Relaxed structures: RbNa5As2

In RbNa5As2, a fraction x of the Rb atoms was replaced by Cs. Every composition used one cell of 24 atoms with 3 of these sites, and the atoms and the lattice relaxed.

RbNa5As2 (P3m1), relaxed in r2SCAN (VASP):
{"group": "P3m1", "cell": {"a": 5.069, "c": 10.238}, "sites": [["As", "1a", 0, 0, 0.3483], ["As", "1c", "2/3", "1/3", 0.7925], ["Na", "1a", 0, 0, 0.6564], ["Na", "1b", "1/3", "2/3", 0.366], ["Na", "1b", "1/3", "2/3", 0.783], ["Na", "1c", "2/3", "1/3", 0.2234], ["Na", "1c", "2/3", "1/3", 0.5128], ["Rb", "1a", 0, 0, 0.9926]]}

RbNa5As2 (P3m1), relaxed in PBEsol (GPAW):
{"group": "P3m1", "cell": {"a": 5.079, "c": 10.137}, "sites": [["As", "1a", 0, 0, 0.6523], ["As", "1c", "2/3", "1/3", 0.202], ["Na", "1a", 0, 0, 0.3458], ["Na", "1b", "1/3", "2/3", 0.2164], ["Na", "1b", "1/3", "2/3", 0.6351], ["Na", "1c", "2/3", "1/3", 0.4864], ["Na", "1c", "2/3", "1/3", 0.7814], ["Rb", "1a", 0, 0, 0.0055]]}

RbNa5As2 (P3m1), relaxed in AM05 (VASP):
{"group": "P3m1", "cell": {"a": 5.098, "c": 10.287}, "sites": [["As", "1a", 0, 0, 0.6526], ["As", "1c", "2/3", "1/3", 0.2051], ["Na", "1a", 0, 0, 0.3465], ["Na", "1b", "1/3", "2/3", 0.2195], ["Na", "1b", "1/3", "2/3", 0.6329], ["Na", "1c", "2/3", "1/3", 0.4853], ["Na", "1c", "2/3", "1/3", 0.776], ["Rb", "1a", 0, 0, 0.007]]}

CsRb2Na15As6 (P31m), relaxed in PBEsol (GPAW):
{"group": "P31m", "cell": {"a": 8.78, "c": 10.423}, "sites": [["As", "1a", 0, 0, 0.6425], ["As", "2b", "1/3", "2/3", 0.6543], ["As", "3c", 0, 0.335, 0.21], ["Cs", "1a", 0, 0, 0.0026], ["Na", "1a", 0, 0, 0.3448], ["Na", "2b", "1/3", "2/3", 0.3481], ["Na", "3c", 0, 0.3297, 0.4853], ["Na", "3c", 0, 0.3369, 0.77], ["Na", "3c", 0, 0.6665, 0.6311], ["Na", "3c", 0, 0.6667, 0.2232], ["Rb", "2b", "1/3", "2/3", 0.0104]]}

CsRb2Na15As6 (P31m), relaxed in AM05 (VASP):
{"group": "P31m", "cell": {"a": 8.814, "c": 10.571}, "sites": [["As", "1a", 0, 0, 0.6426], ["As", "2b", "1/3", "2/3", 0.6539], ["As", "3c", 0, 0.3352, 0.2126], ["Cs", "1a", 0, 0, 0.0042], ["Na", "1a", 0, 0, 0.3462], ["Na", "2b", "1/3", "2/3", 0.3482], ["Na", "3c", 0, 0.3303, 0.4845], ["Na", "3c", 0, 0.3372, 0.7652], ["Na", "3c", 0, 0.667, 0.6289], ["Na", "3c", 0, 0.6671, 0.2264], ["Rb", "2b", "1/3", "2/3", 0.0123]]}

CsRb2Na15As6 (P31m), relaxed in r2SCAN+rVV10 (VASP):
{"group": "P31m", "cell": {"a": 8.723, "c": 10.441}, "sites": [["As", "1a", 0, 0, 0.3588], ["As", "2b", "1/3", "2/3", 0.3459], ["As", "3c", 0, 0.6636, 0.7865], ["Cs", "1a", 0, 0, 0.9973], ["Na", "1a", 0, 0, 0.6578], ["Na", "2b", "1/3", "2/3", 0.6582], ["Na", "3c", 0, 0.3304, 0.7771], ["Na", "3c", 0, 0.3345, 0.3672], ["Na", "3c", 0, 0.6654, 0.2316], ["Na", "3c", 0, 0.6683, 0.5123], ["Rb", "2b", "1/3", "2/3", 0.9895]]}

Cs2RbNa15As6 (P31m), relaxed in PBEsol (GPAW):
{"group": "P31m", "cell": {"a": 8.769, "c": 10.662}, "sites": [["As", "1a", 0, 0, 0.6557], ["As", "2b", "1/3", "2/3", 0.6443], ["As", "3c", 0, 0.3318, 0.216], ["Cs", "2b", "1/3", "2/3", 0.0074], ["Na", "1a", 0, 0, 0.3496], ["Na", "2b", "1/3", "2/3", 0.3475], ["Na", "3c", 0, 0.3311, 0.7614], ["Na", "3c", 0, 0.3369, 0.4845], ["Na", "3c", 0, 0.6666, 0.2288], ["Na", "3c", 0, 0.6673, 0.628], ["Rb", "1a", 0, 0, 0.015]]}

CsNa5As2 (P3m1), relaxed in r2SCAN (VASP):
{"group": "P3m1", "cell": {"a": 5.052, "c": 11.017}, "sites": [["As", "1a", 0, 0, 0.3564], ["As", "1c", "2/3", "1/3", 0.7732], ["Cs", "1a", 0, 0, 0.9862], ["Na", "1a", 0, 0, 0.652], ["Na", "1b", "1/3", "2/3", 0.3764], ["Na", "1b", "1/3", "2/3", 0.7646], ["Na", "1c", "2/3", "1/3", 0.251], ["Na", "1c", "2/3", "1/3", 0.5152]]}

CsNa5As2 (P3m1), relaxed in PBEsol (GPAW):
{"group": "P3m1", "cell": {"a": 5.061, "c": 10.854}, "sites": [["As", "1a", 0, 0, 0.3547], ["As", "1c", "2/3", "1/3", 0.7796], ["Cs", "1a", 0, 0, 0.9883], ["Na", "1a", 0, 0, 0.6503], ["Na", "1b", "1/3", "2/3", 0.3747], ["Na", "1b", "1/3", "2/3", 0.7663], ["Na", "1c", "2/3", "1/3", 0.2451], ["Na", "1c", "2/3", "1/3", 0.5161]]}
